Relaxed crystal structures

CuNi6O8 (Fm-3m), relaxed in r2SCAN:
{"group": "Fm-3m", "cell": {"a": 8.253}, "sites": [["Cu", "4a", 0, 0, 0], ["Ni", "24d", 0, 0.25, 0.25], ["O", "8c", 0.25, 0.25, 0.25], ["O", "24e", 0.2345, 0, 0]]}

Ni11O12 (P-3m1), relaxed in r2SCAN:
{"group": "P-3m1", "cell": {"a": 5.851, "c": 7.137}, "sites": [["Ni", "3e", 0.5, 0, 0], ["Ni", "2d", "1/3", "2/3", 0.3384], ["Ni", "6i", 0.8366, 0.1634, 0.3249], ["O", "6i", 0.1782, 0.8218, 0.179], ["O", "2d", "1/3", "2/3", 0.8345], ["O", "1b", 0, 0, 0.5], ["O", "3f", 0.5, 0, 0.5]]}

Ni12O13 (R-3), relaxed in HSE06:
{"group": "R-3", "cell": {"a": 10.582, "c": 7.192}, "sites": [["Ni", "18f", 0.2269, 0.9275, 0.0014], ["Ni", "18f", 0.1266, 0.1773, 0.3294], ["O", "3b", 0, 0, 0.5], ["O", "18f", 0.1928, 0.0532, 0.1803], ["O", "18f", 0.2293, 0.9192, 0.504]]}

Ni14O15 (I4/m), relaxed in r2SCAN:
{"group": "I4/m", "cell": {"a": 6.533, "c": 12.433}, "sites": [["Ni", "8h", 0.3864, 0.1964, 0], ["Ni", "4e", 0, 0, 0.3355], ["Ni", "16i", 0.4021, 0.2048, 0.3359], ["O", "2b", 0, 0, 0.5], ["O", "4e", 0, 0, 0.1776], ["O", "8h", 0.3236, 0.8903, 0], ["O", "16i", 0.3006, 0.8993, 0.3333]]}

Ni13O14 (R-3), relaxed in r2SCAN:
{"group": "R-3", "cell": {"a": 7.736, "c": 14.317}, "sites": [["Ni", "18f", 0.2801, 0.8603, -0.0004], ["Ni", "18f", 0.1838, 0.2337, 0.1633], ["Ni", "3b", 0, 0, 0.5], ["O", "18f", 0.2552, 0.0491, 0.0903], ["O", "18f", 0.2871, 0.8581, 0.2504], ["O", "6c", 0, 0, 0.2501]]}

Ni15O16 (P-1), relaxed in r2SCAN:
{"group": "P-1", "cell": {"a": 6.537, "b": 6.552, "c": 7.743, "alpha": 115.06, "beta": 90.13, "gamma": 72.49}, "sites": [["Ni", "2i", 0.0607, 0.1232, 0.6937], ["Ni", "2i", 0.1216, 0.2439, 0.3662], ["Ni", "2i", 0.184, 0.3644, 0.0612], ["Ni", "2i", 0.2446, 0.507, 0.7543], ["Ni", "2i", 0.3145, 0.6214, 0.4325], ["Ni", "2i", 0.3686, 0.7537, 0.1222], ["Ni", "2i", 0.427, 0.8761, 0.8147], ["Ni", "1f", 0.5, 0, 0.5], ["O", "2i", 0.3047, 0.0683, 0.1002], ["O", "2i", 0.1715, 0.8014, 0.7011], ["O", "2i", 0.8995, 0.3334, 0.9658], ["O", "2i", 0.3442, 0.187, 0.7818], ["O", "2i", 0.4064, 0.3109, 0.4672], ["O", "2i", 0.4692, 0.4392, 0.1572], ["O", "2i", 0.2176, 0.939, 0.4051], ["O", "2i", 0.0304, 0.5627, 0.3451]]}

Ni14O15 (C2/m), relaxed in r2SCAN:
{"group": "C2/m", "cell": {"a": 9.709, "b": 8.776, "c": 7.155, "beta": 119.5}, "sites": [["Ni", "4g", 0, 0.3251, 0], ["Ni", "4i", 0.197, 0, 0.8032], ["Ni", "4i", 0.4036, 0, 0.6048], ["Ni", "8j", 0.2915, 0.1621, 0.196], ["Ni", "8j", 0.9026, 0.1645, 0.6062], ["O", "4i", 0.215, 0, 0.3204], ["O", "8j", 0.1066, 0.1785, 0.8922], ["O", "2c", 0, 0, 0.5], ["O", "4h", 0, 0.3327, 0.5], ["O", "4i", 0.4016, 0, 0.1009], ["O", "8j", 0.3, 0.166, 0.6992]]}
